Relaxed point defects in KSr7Al4Nb4O24 (P-43m)

Each is one defect in a periodic cell, named by the atoms that it adds and removes. Nearby atoms may have rearranged, and its site needn't be the most stable one. Unless it was free, the lattice is the bulk crystal's, which may come from another functional.

One O vacancy (Al8K2Nb8O47Sr14), relaxed in r2SCAN:
79
Lattice="7.7902 7.7902 0 7.7902 0 7.7902 -15.5805 -15.5805 -15.5805" pbc="T T T"
O -13.587 -13.587 -15.576
O -9.766 -9.766 -15.542
Al -13.635 -13.635 -13.814
O -9.751 -11.655 -13.638
O -7.826 -9.769 -13.604
Al -9.742 -9.742 -13.628
O -11.778 -13.633 -13.485
O -5.826 -7.699 -13.469
Sr -7.795 -11.685 -11.682
Sr -11.617 -11.617 -11.693
O -9.747 -9.747 -11.719
Sr -7.86 -7.86 -11.69
O -5.827 -7.771 -9.908
O -3.93 -5.842 -9.883
Al -9.725 -13.631 -9.751
O -7.82 -13.598 -9.764
O -5.834 -11.657 -9.756
O -7.753 -9.768 -9.773
Al -5.839 -9.759 -9.755
O -1.985 -7.751 -9.767
O -3.93 -9.73 -9.734
O -1.964 -3.931 -9.735
Nb -1.933 -1.933 -9.718
Nb -5.859 -5.859 -9.532
Sr -7.799 -11.665 -7.817
O -5.817 -9.785 -7.825
O -1.995 -5.818 -7.83
O -1.975 -1.975 -7.755
K -0.029 -0.029 -7.775
Sr -3.822 -7.854 -7.74
O -5.818 -5.818 -7.71
Sr -3.838 -3.838 -7.747
O -1.942 -3.864 -5.853
O -3.865 -9.751 -5.847
O -5.808 -7.758 -5.827
O -1.979 -7.826 -5.814
Nb -1.937 -5.855 -5.841
O -3.926 -5.835 -5.849
O -0.034 -1.982 -5.814
Al -1.943 -1.943 -5.846
Nb 1.93 -1.931 -5.841
Al 1.95 1.95 -5.782
O 0.091 -5.826 -5.679
O 1.947 -3.987 -5.695
O -1.991 -5.829 -3.872
Sr -0.07 -3.827 -3.9
O -1.956 -1.956 -3.93
O 1.955 -1.911 -3.864
Sr -0.001 -0.001 -3.892
Sr 3.895 -0.005 -3.891
O 1.946 1.946 -3.938
Sr 3.898 3.898 -3.889
O 0.02 -5.827 -2.117
O 1.948 -3.93 -2.092
O -1.978 -7.753 -1.983
O 0.039 -1.985 -1.977
Al 1.95 -1.935 -1.961
O 1.982 -0.03 -1.974
Nb 1.934 1.934 -1.973
O 3.923 1.956 -1.966
Al 5.821 1.951 -1.965
O -1.94 -3.93 -1.944
O 3.859 -1.964 -1.945
Nb -1.929 -1.929 -1.929
O 1.972 -1.995 -0.039
K 0.002 0.002 -0.004
Sr 3.916 -0.009 -0.027
O 5.795 1.974 -0.035
Sr 3.905 3.905 -0.022
Sr 7.726 3.968 0.05
O 1.955 -3.926 1.941
O 3.927 -1.942 1.937
Nb 5.859 1.93 1.95
Nb 9.725 5.853 1.949
O 5.808 -0.034 1.976
O 7.822 1.982 1.963
Sr 3.963 -0.07 3.891
O 5.879 1.955 3.926
O 9.751 5.799 3.918
